Relaxed structures from a DFT study of an adlayer of atomic P on Al-terminated θ-CuAl2(001)

They can include metastable forms and reference structures, such as a clean host or a free molecule. Learned potentials proposed many of the starting structures, and made any amorphous part.

A slab (Al64Cu24P16), relaxed in rev-vdW-DF2 with the first 48 atoms held:
104
Lattice="12.0884 0 0 0 12.0884 0 0 0 25" pbc="T T F"
Al 3.979 0.957 6
Al 10.023 0.957 6
Al 0.957 2.065 6
Al 7.001 2.065 6
Al 5.088 3.979 6
Al 11.132 3.979 6
Al 2.065 5.088 6
Al 8.11 5.088 6
Al 3.979 7.001 6
Al 10.023 7.001 6
Al 0.957 8.11 6
Al 7.001 8.11 6
Al 5.088 10.023 6
Al 11.132 10.023 6
Al 2.065 11.132 6
Al 8.11 11.132 6
Cu 0 0 7.218
Cu 6.044 0 7.218
Cu 3.022 3.022 7.218
Cu 9.066 3.022 7.218
Cu 0 6.044 7.218
Cu 6.044 6.044 7.218
Cu 3.022 9.066 7.218
Cu 9.066 9.066 7.218
Al 2.065 0.957 8.435
Al 8.11 0.957 8.435
Al 5.088 2.065 8.435
Al 11.132 2.065 8.435
Al 0.957 3.979 8.435
Al 7.001 3.979 8.435
Al 3.979 5.088 8.435
Al 10.023 5.088 8.435
Al 2.065 7.001 8.435
Al 8.11 7.001 8.435
Al 5.088 8.11 8.435
Al 11.132 8.11 8.435
Al 0.957 10.023 8.435
Al 7.001 10.023 8.435
Al 3.979 11.132 8.435
Al 10.023 11.132 8.435
Cu 0 0 9.653
Cu 6.044 0 9.653
Cu 3.022 3.022 9.653
Cu 9.066 3.022 9.653
Cu 0 6.044 9.653
Cu 6.044 6.044 9.653
Cu 3.022 9.066 9.653
Cu 9.066 9.066 9.653
Al 0.824 2.143 10.732
Al 3.907 0.889 10.765
Al 9.987 0.939 10.77
Al 5.126 3.966 10.776
Al 2.083 5.117 10.787
Al 8.136 5.111 10.834
Al 4.035 6.998 10.834
Al 0.928 8.151 10.834
Al 5.111 10.003 10.772
Al 6.989 2.007 10.859
Al 10.036 6.999 10.858
Al 7.052 8.085 10.851
Al 11.099 10.078 10.873
Al 1.996 11.067 10.91
Al 8.07 11.087 10.861
Al 11.014 4.075 10.992
Cu 2.871 2.979 11.972
Cu 12.052 0.104 12.144
Cu 8.963 2.977 12.071
Cu 0.121 5.983 12.131
Cu 6.088 6.082 12.128
Cu 3.128 8.978 12.051
Cu 9.084 9.055 12.119
Cu 5.99 12.062 12.137
Al 5.016 2.408 13.115
Al 3.898 5.067 13.074
Al 11.2 8.07 13.167
Al 2.191 0.988 13.273
Al 1.986 7.156 13.268
Al 7.197 4.348 13.35
Al 7.604 1.358 13.547
Al 10.248 1.446 13.482
Al 4.858 7.694 13.527
Al 1.618 10.188 13.5
Al 4.576 10.329 13.46
Al 7.552 10.555 13.533
Al 10.41 10.755 13.544
Al 7.662 7.654 13.643
Al 10.063 4.226 13.816
Al 0.927 4.457 14.046
P 2.929 3.129 14.3
P 5.141 0.383 14.396
P 0.178 0.779 14.516
P 10.712 6.333 14.749
P 6.159 9.181 14.891
P 11.921 9.558 14.862
P 3.116 11.604 14.943
P 8.913 12.005 14.906
P 6.497 2.805 15.141
P 11.567 2.814 15.101
P 3.679 6.354 15.074
P 8.276 4.12 15.573
P 1.836 7.603 15.584
P 7.29 6.059 15.693
P 9.021 7.416 15.702
P 0.425 5.882 15.975

A slab (Al64Cu24P16), relaxed in rev-vdW-DF2 with the first 48 atoms held:
104
Lattice="12.0884 0 0 0 12.0884 0 0 0 25" pbc="T T F"
Al 3.979 0.957 6
Al 10.023 0.957 6
Al 0.957 2.065 6
Al 7.001 2.065 6
Al 5.088 3.979 6
Al 11.132 3.979 6
Al 2.065 5.088 6
Al 8.11 5.088 6
Al 3.979 7.001 6
Al 10.023 7.001 6
Al 0.957 8.11 6
Al 7.001 8.11 6
Al 5.088 10.023 6
Al 11.132 10.023 6
Al 2.065 11.132 6
Al 8.11 11.132 6
Cu 0 0 7.218
Cu 6.044 0 7.218
Cu 3.022 3.022 7.218
Cu 9.066 3.022 7.218
Cu 0 6.044 7.218
Cu 6.044 6.044 7.218
Cu 3.022 9.066 7.218
Cu 9.066 9.066 7.218
Al 2.065 0.957 8.435
Al 8.11 0.957 8.435
Al 5.088 2.065 8.435
Al 11.132 2.065 8.435
Al 0.957 3.979 8.435
Al 7.001 3.979 8.435
Al 3.979 5.088 8.435
Al 10.023 5.088 8.435
Al 2.065 7.001 8.435
Al 8.11 7.001 8.435
Al 5.088 8.11 8.435
Al 11.132 8.11 8.435
Al 0.957 10.023 8.435
Al 7.001 10.023 8.435
Al 3.979 11.132 8.435
Al 10.023 11.132 8.435
Cu 0 0 9.653
Cu 6.044 0 9.653
Cu 3.022 3.022 9.653
Cu 9.066 3.022 9.653
Cu 0 6.044 9.653
Cu 6.044 6.044 9.653
Cu 3.022 9.066 9.653
Cu 9.066 9.066 9.653
Al 3.893 0.891 10.728
Al 0.833 2.135 10.748
Al 8.165 5.144 10.746
Al 10.011 0.925 10.76
Al 6.974 2.076 10.832
Al 2.027 5.144 10.846
Al 0.956 8.128 10.801
Al 7.036 8.072 10.843
Al 5.101 10.002 10.765
Al 2.027 11.063 10.839
Al 8.091 11.095 10.842
Al 5.019 4.091 10.866
Al 4.008 6.96 10.864
Al 10.075 7.027 10.892
Al 11.109 10.048 10.856
Al 11.045 4.099 10.978
Cu 9.041 2.948 12.049
Cu 2.828 3.064 11.986
Cu 0.027 0.031 12.123
Cu 3.127 8.933 12.105
Cu 9.078 9.036 12.13
Cu 6.049 12.079 12.114
Cu 0.059 6.09 12.17
Cu 6.049 6.055 12.177
Al 5.01 2.281 12.885
Al 2.348 1.006 13.225
Al 7.443 4.38 13.239
Al 4.662 10.316 13.448
Al 1.643 10.399 13.412
Al 10.335 1.407 13.45
Al 1.473 7.654 13.495
Al 10.744 7.864 13.518
Al 7.632 10.581 13.513
Al 10.537 10.682 13.536
Al 7.638 1.438 13.576
Al 4.729 7.633 13.643
Al 7.573 7.599 13.572
Al 1.116 4.416 13.745
Al 10.209 4.197 13.787
Al 4.834 4.82 14.212
P 3.098 3.187 14.293
P 5.262 0.419 14.354
P 0.329 0.754 14.436
P 0.019 9.396 14.809
P 6.254 9.195 14.854
P 3.217 11.613 14.923
P 9.011 12.019 14.885
P 11.775 2.802 14.961
P 6.531 3.121 15.124
P 11.048 6.037 15.093
P 8.431 4.267 15.53
P 7.713 6.354 15.681
P 4.296 6.545 15.726
P 2.207 7.255 15.698
P 9.598 7.476 15.885
P 0.889 5.476 15.976

A slab (Al64Cu24P20), relaxed in rev-vdW-DF2 with the first 48 atoms held:
108
Lattice="12.0884 0 0 0 12.0884 0 0 0 25" pbc="T T F"
Al 3.979 0.957 6
Al 10.023 0.957 6
Al 0.957 2.065 6
Al 7.001 2.065 6
Al 5.088 3.979 6
Al 11.132 3.979 6
Al 2.065 5.088 6
Al 8.11 5.088 6
Al 3.979 7.001 6
Al 10.023 7.001 6
Al 0.957 8.11 6
Al 7.001 8.11 6
Al 5.088 10.023 6
Al 11.132 10.023 6
Al 2.065 11.132 6
Al 8.11 11.132 6
Cu 0 0 7.218
Cu 6.044 0 7.218
Cu 3.022 3.022 7.218
Cu 9.066 3.022 7.218
Cu 0 6.044 7.218
Cu 6.044 6.044 7.218
Cu 3.022 9.066 7.218
Cu 9.066 9.066 7.218
Al 2.065 0.957 8.435
Al 8.11 0.957 8.435
Al 5.088 2.065 8.435
Al 11.132 2.065 8.435
Al 0.957 3.979 8.435
Al 7.001 3.979 8.435
Al 3.979 5.088 8.435
Al 10.023 5.088 8.435
Al 2.065 7.001 8.435
Al 8.11 7.001 8.435
Al 5.088 8.11 8.435
Al 11.132 8.11 8.435
Al 0.957 10.023 8.435
Al 7.001 10.023 8.435
Al 3.979 11.132 8.435
Al 10.023 11.132 8.435
Cu 0 0 9.653
Cu 6.044 0 9.653
Cu 3.022 3.022 9.653
Cu 9.066 3.022 9.653
Cu 0 6.044 9.653
Cu 6.044 6.044 9.653
Cu 3.022 9.066 9.653
Cu 9.066 9.066 9.653
Al 10.008 6.972 10.735
Al 0.985 8.12 10.713
Al 11.167 10.012 10.691
Al 8.109 11.174 10.691
Al 3.893 0.933 10.807
Al 10.049 0.989 10.75
Al 0.909 2.068 10.836
Al 6.976 2.108 10.837
Al 8.097 5.027 10.813
Al 2.063 5.084 10.782
Al 4.023 6.994 10.826
Al 7.011 8.107 10.81
Al 5.096 9.955 10.777
Al 5.067 4.047 10.942
Al 11.105 3.98 10.896
Al 2.005 11.092 10.88
Cu 5.933 0.015 11.973
Cu 2.988 3.029 12.05
Cu 12.002 6.088 12.123
Cu 2.974 9.032 12.112
Cu 9.119 9.039 12.086
Cu 12.07 12.04 12.132
Cu 9.073 2.866 12.184
Cu 6.065 6.027 12.193
Al 9.753 11.349 12.742
Al 2.22 6.799 12.849
Al 8.411 6.772 12.934
Al 11.529 8.527 12.863
Al 6.877 10.038 12.986
Al 3.92 11.091 13.039
Al 5.281 2.07 13.222
Al 11.302 2.143 13.226
Al 1.035 4.166 13.297
Al 1.826 1.104 13.413
Al 7.287 4.031 13.353
Al 10.222 4.649 13.583
Al 4.685 8.06 13.614
Al 4.669 5.006 14.1
P 6.507 0.14 14.178
Al 8.58 1.438 14.26
P 3.22 2.963 14.32
P 9.242 8.953 14.432
P 11.724 11.338 14.404
P 11.805 6.638 14.453
P 6.588 6.804 14.514
Al 2.325 9.467 14.597
P 2.953 6.308 15.035
P 9.703 6.69 15.031
P 7.079 8.914 15.094
P 0.042 9.255 15.061
P 9.653 11.399 15.113
P 2.86 11.796 15.098
P 5.894 3.358 15.323
P 4.988 11.092 15.339
P 0.391 1.882 15.542
P 10.823 3.385 15.637
P 1.57 3.808 15.637
P 7.841 4.341 15.748
P 3.842 8.172 15.835
P 8.936 2.48 16.34

A slab (Al64Cu24P20), relaxed in rev-vdW-DF2 with the first 48 atoms held:
108
Lattice="12.0884 0 0 0 12.0884 0 0 0 25" pbc="T T F"
Al 3.979 0.957 6
Al 10.023 0.957 6
Al 0.957 2.065 6
Al 7.001 2.065 6
Al 5.088 3.979 6
Al 11.132 3.979 6
Al 2.065 5.088 6
Al 8.11 5.088 6
Al 3.979 7.001 6
Al 10.023 7.001 6
Al 0.957 8.11 6
Al 7.001 8.11 6
Al 5.088 10.023 6
Al 11.132 10.023 6
Al 2.065 11.132 6
Al 8.11 11.132 6
Cu 0 0 7.218
Cu 6.044 0 7.218
Cu 3.022 3.022 7.218
Cu 9.066 3.022 7.218
Cu 0 6.044 7.218
Cu 6.044 6.044 7.218
Cu 3.022 9.066 7.218
Cu 9.066 9.066 7.218
Al 2.065 0.957 8.435
Al 8.11 0.957 8.435
Al 5.088 2.065 8.435
Al 11.132 2.065 8.435
Al 0.957 3.979 8.435
Al 7.001 3.979 8.435
Al 3.979 5.088 8.435
Al 10.023 5.088 8.435
Al 2.065 7.001 8.435
Al 8.11 7.001 8.435
Al 5.088 8.11 8.435
Al 11.132 8.11 8.435
Al 0.957 10.023 8.435
Al 7.001 10.023 8.435
Al 3.979 11.132 8.435
Al 10.023 11.132 8.435
Cu 0 0 9.653
Cu 6.044 0 9.653
Cu 3.022 3.022 9.653
Cu 9.066 3.022 9.653
Cu 0 6.044 9.653
Cu 6.044 6.044 9.653
Cu 3.022 9.066 9.653
Cu 9.066 9.066 9.653
Al 6.899 2.103 10.721
Al 11.216 9.981 10.741
Al 3.916 0.925 10.782
Al 10.024 0.977 10.835
Al 8.193 5.096 10.758
Al 3.988 7.014 10.841
Al 10.128 7.019 10.784
Al 6.959 8.165 10.76
Al 5.068 10.021 10.757
Al 8.117 11.114 10.819
Al 0.93 2.111 10.868
Al 11.108 3.993 10.905
Al 4.908 4.054 10.888
Al 2.134 5.056 10.861
Al 1.959 11.051 10.935
Al 1.034 8.131 10.957
Cu 12.051 0.109 12.04
Cu 6.055 6.013 12.016
Cu 6.056 12.072 11.983
Cu 8.952 3.006 12.055
Cu 0.194 6.066 12.072
Cu 9.19 9.045 12.085
Cu 3.028 2.878 12.238
Cu 3.124 9.071 12.17
Al 8.271 6.903 12.735
Al 6.692 3.785 12.882
Al 3.882 11.262 13.018
Al 10.267 10.953 13.111
Al 7.973 0.765 13.212
Al 6.649 9.82 13.185
Al 0.92 3.71 13.321
Al 2.232 7.055 13.288
Al 1.911 0.843 13.367
Al 10.982 7.706 13.448
Al 3.454 4.802 13.771
Al 11.219 1.399 13.947
Al 4.75 8.222 13.93
Al 9.381 4.673 13.959
Al 4.517 1.927 14.178
P 11.561 5.408 14.176
P 9.146 2.435 14.339
P 6.103 6.292 14.268
P 5.794 11.932 14.297
P 8.661 9.409 14.443
Al 2.115 9.716 14.43
P 11.914 10.264 14.698
P 8.178 6.416 15.03
P 6.329 3.17 15.098
P 8.884 11.539 15.052
P 0.276 2.789 15.607
P 5.034 4.913 15.572
P 1.451 7.542 15.574
P 11.447 8.352 15.685
P 1.506 0.931 15.815
P 2.115 4.031 15.778
P 11.05 11.929 15.857
P 3.281 2.195 16.243
P 3.408 10.607 16.219
P 4.65 8.769 16.275
P 2.601 8.678 17.131

A slab (Al64Cu24P20), relaxed in rev-vdW-DF2 with the first 48 atoms held:
108
Lattice="12.0884 0 0 0 12.0884 0 0 0 25" pbc="T T F"
Al 3.979 0.957 6
Al 10.023 0.957 6
Al 0.957 2.065 6
Al 7.001 2.065 6
Al 5.088 3.979 6
Al 11.132 3.979 6
Al 2.065 5.088 6
Al 8.11 5.088 6
Al 3.979 7.001 6
Al 10.023 7.001 6
Al 0.957 8.11 6
Al 7.001 8.11 6
Al 5.088 10.023 6
Al 11.132 10.023 6
Al 2.065 11.132 6
Al 8.11 11.132 6
Cu 0 0 7.218
Cu 6.044 0 7.218
Cu 3.022 3.022 7.218
Cu 9.066 3.022 7.218
Cu 0 6.044 7.218
Cu 6.044 6.044 7.218
Cu 3.022 9.066 7.218
Cu 9.066 9.066 7.218
Al 2.065 0.957 8.435
Al 8.11 0.957 8.435
Al 5.088 2.065 8.435
Al 11.132 2.065 8.435
Al 0.957 3.979 8.435
Al 7.001 3.979 8.435
Al 3.979 5.088 8.435
Al 10.023 5.088 8.435
Al 2.065 7.001 8.435
Al 8.11 7.001 8.435
Al 5.088 8.11 8.435
Al 11.132 8.11 8.435
Al 0.957 10.023 8.435
Al 7.001 10.023 8.435
Al 3.979 11.132 8.435
Al 10.023 11.132 8.435
Cu 0 0 9.653
Cu 6.044 0 9.653
Cu 3.022 3.022 9.653
Cu 9.066 3.022 9.653
Cu 0 6.044 9.653
Cu 6.044 6.044 9.653
Cu 3.022 9.066 9.653
Cu 9.066 9.066 9.653
Al 8.218 5.096 10.667
Al 11.229 9.92 10.719
Al 10.003 0.945 10.817
Al 3.968 0.982 10.772
Al 6.968 2.078 10.758
Al 2.152 5.094 10.842
Al 10.128 7 10.75
Al 6.975 8.153 10.793
Al 5.086 10.034 10.768
Al 2.012 11.102 10.835
Al 8.071 11.094 10.778
Al 0.931 2.069 10.897
Al 4.957 4.034 10.867
Al 11.107 3.961 10.905
Al 3.998 7.047 10.868
Al 1.043 8.094 10.986
Cu 6.135 0.064 12.045
Cu 6.048 6.073 12.02
Cu 0.176 5.999 12.087
Cu 9.178 8.968 12.071
Cu 12.044 12.059 12.079
Cu 3.028 2.936 12.233
Cu 9.052 2.916 12.162
Cu 3.108 9.143 12.175
Al 6.836 3.889 12.732
Al 8.373 6.709 12.718
Al 9.87 11.18 12.865
Al 3.841 11.4 12.936
Al 0.909 3.868 13.245
Al 6.586 9.907 13.187
Al 2.222 7.097 13.308
Al 1.805 0.961 13.366
Al 10.958 7.673 13.382
Al 10.931 1.778 13.493
Al 7.801 1.297 13.715
Al 3.459 4.837 13.823
Al 4.68 8.346 14.005
P 11.248 5.391 14.122
Al 4.34 1.95 14.239
Al 9.131 4.241 14.345
P 6.102 6.449 14.268
P 8.635 9.485 14.345
P 11.883 10.698 14.277
P 5.697 12.01 14.337
Al 2.09 9.969 14.418
P 6.19 3.308 14.921
P 8.197 6.437 15.006
P 8.791 11.623 14.997
P 0.103 2.893 15.384
P 11.416 8.783 15.39
P 10.903 0.173 15.521
P 1.339 7.854 15.459
P 5.064 5.073 15.627
P 1.857 4.27 15.709
P 1.406 1.105 15.766
P 8.062 2.613 15.798
P 3.082 2.482 16.246
P 4.533 8.886 16.345
P 3.262 10.7 16.369
P 2.486 8.731 17.187

A slab (Al64Cu24P21), relaxed in rev-vdW-DF2 with the first 48 atoms held:
109
Lattice="12.0884 0 0 0 12.0884 0 0 0 25" pbc="T T F"
Al 3.979 0.957 6
Al 10.023 0.957 6
Al 0.957 2.065 6
Al 7.001 2.065 6
Al 5.088 3.979 6
Al 11.132 3.979 6
Al 2.065 5.088 6
Al 8.11 5.088 6
Al 3.979 7.001 6
Al 10.023 7.001 6
Al 0.957 8.11 6
Al 7.001 8.11 6
Al 5.088 10.023 6
Al 11.132 10.023 6
Al 2.065 11.132 6
Al 8.11 11.132 6
Cu 0 0 7.218
Cu 6.044 0 7.218
Cu 3.022 3.022 7.218
Cu 9.066 3.022 7.218
Cu 0 6.044 7.218
Cu 6.044 6.044 7.218
Cu 3.022 9.066 7.218
Cu 9.066 9.066 7.218
Al 2.065 0.957 8.435
Al 8.11 0.957 8.435
Al 5.088 2.065 8.435
Al 11.132 2.065 8.435
Al 0.957 3.979 8.435
Al 7.001 3.979 8.435
Al 3.979 5.088 8.435
Al 10.023 5.088 8.435
Al 2.065 7.001 8.435
Al 8.11 7.001 8.435
Al 5.088 8.11 8.435
Al 11.132 8.11 8.435
Al 0.957 10.023 8.435
Al 7.001 10.023 8.435
Al 3.979 11.132 8.435
Al 10.023 11.132 8.435
Cu 0 0 9.653
Cu 6.044 0 9.653
Cu 3.022 3.022 9.653
Cu 9.066 3.022 9.653
Cu 0 6.044 9.653
Cu 6.044 6.044 9.653
Cu 3.022 9.066 9.653
Cu 9.066 9.066 9.653
Al 3.927 0.953 10.743
Al 6.971 2.072 10.738
Al 8.224 5.101 10.66
Al 11.231 9.93 10.734
Al 9.976 0.935 10.813
Al 3.975 7.02 10.849
Al 10.132 7.008 10.761
Al 6.97 8.158 10.814
Al 5.096 10.028 10.799
Al 8.074 11.08 10.803
Al 0.915 2.092 10.859
Al 4.945 4.024 10.867
Al 11.097 3.978 10.898
Al 2.119 5.08 10.856
Al 1.967 11.058 10.887
Al 1.044 8.102 10.973
Cu 12.012 0.025 12.034
Cu 6.122 0.057 12.025
Cu 6.027 6.069 12.024
Cu 0.137 6.034 12.098
Cu 9.182 8.954 12.066
Cu 2.983 2.948 12.224
Cu 9.073 2.918 12.156
Cu 3.145 9.111 12.213
Al 6.837 3.869 12.695
Al 8.347 6.703 12.718
Al 9.924 11.127 12.904
Al 3.782 11.449 12.93
Al 0.862 3.853 13.244
Al 1.728 0.967 13.361
Al 2.065 7.112 13.369
Al 6.322 9.913 13.417
Al 10.905 1.714 13.527
Al 10.88 7.649 13.466
Al 7.843 1.297 13.664
Al 3.4 4.862 13.835
P 11.226 5.359 14.128
Al 4.243 1.993 14.217
Al 4.46 8.124 14.161
P 5.676 0.048 14.284
P 6.101 6.41 14.28
P 8.509 9.474 14.286
Al 1.948 9.909 14.254
Al 9.098 4.213 14.359
P 11.737 10.545 14.454
P 6.167 3.259 14.854
P 8.197 6.417 15.011
P 8.715 11.598 14.985
P 0.066 2.859 15.395
P 10.826 0.131 15.595
P 5.066 5.002 15.615
P 1.183 7.842 15.571
P 11.212 8.672 15.563
P 1.824 4.221 15.731
P 1.363 1.053 15.761
P 8.021 2.575 15.78
P 5.252 9.699 15.923
P 3.343 10.865 16.004
P 3.04 2.425 16.266
P 4.185 7.834 16.615
P 2.376 9.029 17.037

A slab (Al64Cu24P21), relaxed in rev-vdW-DF2 with the first 48 atoms held:
109
Lattice="12.0884 0 0 0 12.0884 0 0 0 25" pbc="T T F"
Al 3.979 0.957 6
Al 10.023 0.957 6
Al 0.957 2.065 6
Al 7.001 2.065 6
Al 5.088 3.979 6
Al 11.132 3.979 6
Al 2.065 5.088 6
Al 8.11 5.088 6
Al 3.979 7.001 6
Al 10.023 7.001 6
Al 0.957 8.11 6
Al 7.001 8.11 6
Al 5.088 10.023 6
Al 11.132 10.023 6
Al 2.065 11.132 6
Al 8.11 11.132 6
Cu 0 0 7.218
Cu 6.044 0 7.218
Cu 3.022 3.022 7.218
Cu 9.066 3.022 7.218
Cu 0 6.044 7.218
Cu 6.044 6.044 7.218
Cu 3.022 9.066 7.218
Cu 9.066 9.066 7.218
Al 2.065 0.957 8.435
Al 8.11 0.957 8.435
Al 5.088 2.065 8.435
Al 11.132 2.065 8.435
Al 0.957 3.979 8.435
Al 7.001 3.979 8.435
Al 3.979 5.088 8.435
Al 10.023 5.088 8.435
Al 2.065 7.001 8.435
Al 8.11 7.001 8.435
Al 5.088 8.11 8.435
Al 11.132 8.11 8.435
Al 0.957 10.023 8.435
Al 7.001 10.023 8.435
Al 3.979 11.132 8.435
Al 10.023 11.132 8.435
Cu 0 0 9.653
Cu 6.044 0 9.653
Cu 3.022 3.022 9.653
Cu 9.066 3.022 9.653
Cu 0 6.044 9.653
Cu 6.044 6.044 9.653
Cu 3.022 9.066 9.653
Cu 9.066 9.066 9.653
Al 6.9 2.114 10.696
Al 11.226 9.972 10.746
Al 3.895 0.914 10.769
Al 10.03 0.98 10.83
Al 8.188 5.1 10.762
Al 3.979 6.997 10.833
Al 10.106 7.012 10.765
Al 6.955 8.173 10.787
Al 5.076 10.017 10.777
Al 8.12 11.114 10.813
Al 0.924 2.102 10.864
Al 11.113 3.983 10.883
Al 4.902 4.055 10.89
Al 2.117 5.05 10.866
Al 1.039 8.127 10.956
Al 1.956 11.028 10.962
Cu 12.047 0.093 12.043
Cu 8.971 3.022 12.048
Cu 6.052 6.015 12.028
Cu 6.057 12.08 11.964
Cu 0.155 6.062 12.056
Cu 9.182 9.046 12.072
Cu 2.997 2.901 12.226
Cu 3.162 9.043 12.205
Al 8.269 6.911 12.75
Al 6.699 3.764 12.851
Al 3.862 11.309 13.017
Al 8.013 0.797 13.142
Al 10.214 10.979 13.081
Al 0.888 3.71 13.328
Al 2.108 7.045 13.333
Al 1.89 0.865 13.364
Al 10.965 7.728 13.389
Al 6.444 9.819 13.363
Al 3.42 4.82 13.781
Al 11.247 1.396 13.956
Al 9.396 4.692 13.976
Al 4.463 1.983 14.131
Al 4.556 8.035 14.077
P 11.583 5.444 14.192
P 5.824 12.055 14.243
P 9.185 2.447 14.32
P 6.122 6.262 14.29
Al 2.002 9.717 14.285
P 8.579 9.441 14.395
P 11.827 10.261 14.71
P 6.348 3.105 15.045
P 8.836 11.57 15.033
P 8.186 6.429 15.051
P 5.06 4.824 15.546
P 0.261 2.817 15.637
P 1.269 7.578 15.619
P 11.255 8.358 15.658
P 1.49 0.933 15.815
P 2.116 4.019 15.799
P 5.322 9.6 15.876
P 3.426 10.778 15.93
P 10.995 11.942 15.864
P 3.28 2.172 16.233
P 4.256 7.738 16.54
P 2.441 8.922 16.965

A slab (Al64Cu24P21), relaxed in rev-vdW-DF2 with the first 48 atoms held:
109
Lattice="12.0884 0 0 0 12.0884 0 0 0 25" pbc="T T F"
Al 3.979 0.957 6
Al 10.023 0.957 6
Al 0.957 2.065 6
Al 7.001 2.065 6
Al 5.088 3.979 6
Al 11.132 3.979 6
Al 2.065 5.088 6
Al 8.11 5.088 6
Al 3.979 7.001 6
Al 10.023 7.001 6
Al 0.957 8.11 6
Al 7.001 8.11 6
Al 5.088 10.023 6
Al 11.132 10.023 6
Al 2.065 11.132 6
Al 8.11 11.132 6
Cu 0 0 7.218
Cu 6.044 0 7.218
Cu 3.022 3.022 7.218
Cu 9.066 3.022 7.218
Cu 0 6.044 7.218
Cu 6.044 6.044 7.218
Cu 3.022 9.066 7.218
Cu 9.066 9.066 7.218
Al 2.065 0.957 8.435
Al 8.11 0.957 8.435
Al 5.088 2.065 8.435
Al 11.132 2.065 8.435
Al 0.957 3.979 8.435
Al 7.001 3.979 8.435
Al 3.979 5.088 8.435
Al 10.023 5.088 8.435
Al 2.065 7.001 8.435
Al 8.11 7.001 8.435
Al 5.088 8.11 8.435
Al 11.132 8.11 8.435
Al 0.957 10.023 8.435
Al 7.001 10.023 8.435
Al 3.979 11.132 8.435
Al 10.023 11.132 8.435
Cu 0 0 9.653
Cu 6.044 0 9.653
Cu 3.022 3.022 9.653
Cu 9.066 3.022 9.653
Cu 0 6.044 9.653
Cu 6.044 6.044 9.653
Cu 3.022 9.066 9.653
Cu 9.066 9.066 9.653
Al 3.888 0.926 10.746
Al 10.009 6.974 10.665
Al 6.98 8.13 10.733
Al 9.993 0.94 10.807
Al 6.926 2.146 10.752
Al 2.062 5.085 10.841
Al 8.128 5.083 10.777
Al 3.955 6.958 10.83
Al 5.081 10.03 10.781
Al 11.171 9.996 10.782
Al 8.085 11.111 10.824
Al 0.893 2.031 10.902
Al 4.961 4.034 10.913
Al 11.121 3.957 10.899
Al 1.011 8.111 10.902
Al 1.989 11.057 10.89
Cu 6 0.143 12
Cu 2.85 2.975 12.109
Cu 8.983 3.022 12.065
Cu 0.029 6.021 12.09
Cu 5.981 6.079 12.119
Cu 9.079 9.061 12.083
Cu 12.036 0.013 12.159
Cu 3.155 8.984 12.15
Al 6.753 3.866 13.035
Al 8.752 6.743 12.969
Al 3.848 11.251 12.987
Al 11.228 8.168 13.064
Al 8.05 0.934 13.156
Al 10.869 1.981 13.233
Al 2.119 6.894 13.215
Al 6.615 9.255 13.188
Al 10.012 11.112 13.223
Al 1.964 0.987 13.409
Al 4.642 1.849 13.364
Al 1.037 4.156 13.381
Al 3.883 4.757 13.462
Al 4.681 7.41 13.817
P 10.853 5.94 14.042
Al 9.208 4.284 14.15
P 6.136 11.387 14.113
Al 2.055 9.685 14.201
P 6.987 5.98 14.286
P 8.797 9.245 14.448
P 0.119 11.17 14.441
P 7.122 2.335 14.878
P 8.232 11.336 15.054
P 0 2.593 15.266
P 11.668 9.014 15.252
P 1.321 7.64 15.414
P 5.505 9.02 15.557
P 10.212 1.491 15.712
P 5.132 1.862 15.715
P 4.428 3.99 15.727
P 1.703 1.31 15.804
P 0.875 4.579 15.806
P 3.725 10.315 15.894
P 8.754 3.137 16.172
P 4.516 7.131 16.299
P 2.545 3.302 16.651
P 2.808 8.444 16.882
